Relaxed surfaces of ZnAsInTe (Pmm2)

Miller indices refer to the conventional cell with roughly a = 4.3 Å, b = 4.3 Å, c = 6.1 Å. A slab's termination, or an adsorbate's site, needn't be the most stable one. Unless it was free, the lattice is the bulk crystal's, which may come from another functional.

A (010) slab (4 As, 4 In, 4 Te and 4 Zn atoms), relaxed in r2SCAN with the first 8 atoms held:
16
Lattice="4.3232 0 0 0 6.1499 0 0 0 29.3933" pbc="T T F"
In 2.162 3.478 11.471
As 0 4.956 11.471
Te 2.162 1.614 13.621
Zn 0 6.143 13.621
In 2.162 3.478 15.772
As 0 4.956 15.772
Te 2.162 1.614 17.922
Zn 0 6.143 17.922
As 0 5.14 6.999
In 2.162 3.847 7.558
Te 2.162 1.61 9.298
Zn 0 6.09 9.276
As 0 4.88 20.012
In 2.162 3.415 20.185
Zn 0 0.497 21.612
Te 2.162 1.717 22.456

A (010) slab (8 As, 8 In, 8 Te and 8 Zn atoms), relaxed in r2SCAN:
32
Lattice="4.3232 0 0 0 12.2997 0 0 0 31.5438" pbc="T T F"
As 0 11.291 6.995
In 2.162 10.079 7.558
Te 2.162 1.704 9.014
Zn 0 0.139 9.25
Te 2.162 7.683 9.213
Zn 0 6.445 10.034
In 2.162 3.262 11.283
As 0 11.084 11.374
In 2.162 9.62 11.503
As 0 4.734 11.641
Te 2.162 1.522 13.577
Te 2.162 7.676 13.608
Zn 0 12.195 13.564
Zn 0 6.039 13.719
In 2.162 3.368 15.742
As 0 10.996 15.705
As 0 4.846 15.839
In 2.162 9.518 15.802
Zn 0 12.189 17.824
Te 2.162 1.526 17.936
Zn 0 6.045 17.979
Te 2.162 7.672 17.967
As 0 10.884 19.902
In 2.162 3.47 20.041
As 0 4.934 20.17
In 2.162 9.412 20.261
Zn 0 0.295 21.509
Te 2.162 1.533 22.331
Zn 0 6.289 22.294
Te 2.162 7.854 22.53
In 2.162 3.929 23.985
As 0 5.141 24.548

A (112) slab (7 As, 7 In, 7 Te and 7 Zn atoms), relaxed in r2SCAN with the first 12 atoms held:
28
Lattice="6.0982 0 0 0.0315 8.6607 0 0 0 27.6191" pbc="T T F"
As 4.55 1.994 11.542
In 6.082 4.117 11.5
Te 4.566 6.514 11.73
Zn 6.067 0.078 11.789
In 3.018 1.97 13.665
As 1.517 8.508 13.707
Te 1.501 4.367 13.895
Zn 3.033 6.592 13.954
In 6.082 8.484 15.83
As 4.55 6.361 15.872
Te 4.534 2.22 16.06
Zn 6.067 4.445 16.119
As 4.455 6.247 7.06
Te 4.409 2.247 7.156
In 5.548 8.452 7.771
Zn 5.806 4.418 7.888
In 3.046 6.237 9.291
As 1.545 4.111 9.399
Zn 3.154 2.252 9.527
Te 1.549 0.027 9.572
As 1.548 4.212 17.978
In 3.062 6.352 18.061
Te 1.481 0.087 18.23
Zn 3.061 2.314 18.404
In 5.771 4.062 19.747
Zn 5.458 0.197 19.816
As 4.272 2.134 20.514
Te 4.496 6.509 20.509

A (001) slab (6 As, 6 In, 6 Te and 6 Zn atoms), relaxed in r2SCAN with the first 14 atoms held:
24
Lattice="6.0982 0 0 0.0315 6.0981 0 0 0 32.7896" pbc="T T F"
Te 1.532 1.525 11.699
Te 4.597 4.574 11.699
Zn 0 0 13.32
Zn 3.065 3.049 13.32
As 4.582 1.525 14.507
As 1.548 4.574 14.507
In 3.049 0 15.985
In 0.016 3.049 15.985
Te 1.532 1.525 17.849
Te 4.597 4.574 17.849
Zn 0 0 19.47
Zn 3.065 3.049 19.47
As 4.582 1.525 20.657
As 1.548 4.574 20.657
Zn 0 0 8.166
As 4.456 1.651 8.262
As 1.674 4.447 8.262
In 3.049 0 9.759
In 0.016 3.049 9.759
In 3.049 0 22.102
In 0.016 3.049 22.102
Te 1.328 1.321 24.076
Zn 3.065 3.049 24.07
Te 4.802 4.777 24.076

A (012) slab (6 As, 6 In, 6 Te and 6 Zn atoms), relaxed in r2SCAN with the first 8 atoms held:
24
Lattice="4.3232 0 0 0 10.5742 0 0 0 28.315" pbc="T T F"
As 0 8.053 12.173
Zn 0 10.492 12.458
In 2.162 7.193 13.375
Te 2.162 4.36 13.641
As 0 0.977 14.674
Zn 0 3.417 14.959
In 2.162 0.118 15.877
Te 2.162 7.858 16.142
As 0 0.923 6.991
Zn 0 2.867 8.23
In 2.162 10.562 8.204
Te 2.162 7.751 8.405
As 0 4.629 9.793
Zn 0 7.234 9.804
In 2.162 3.596 10.884
Te 2.162 0.771 11.12
As 0 4.412 17.223
Zn 0 6.838 17.355
In 2.162 3.825 18.588
Te 2.162 0.888 18.73
Zn 0 10.172 19.283
As 0 7.862 19.68
In 2.162 6.769 20.588
Te 2.162 4.213 21.37
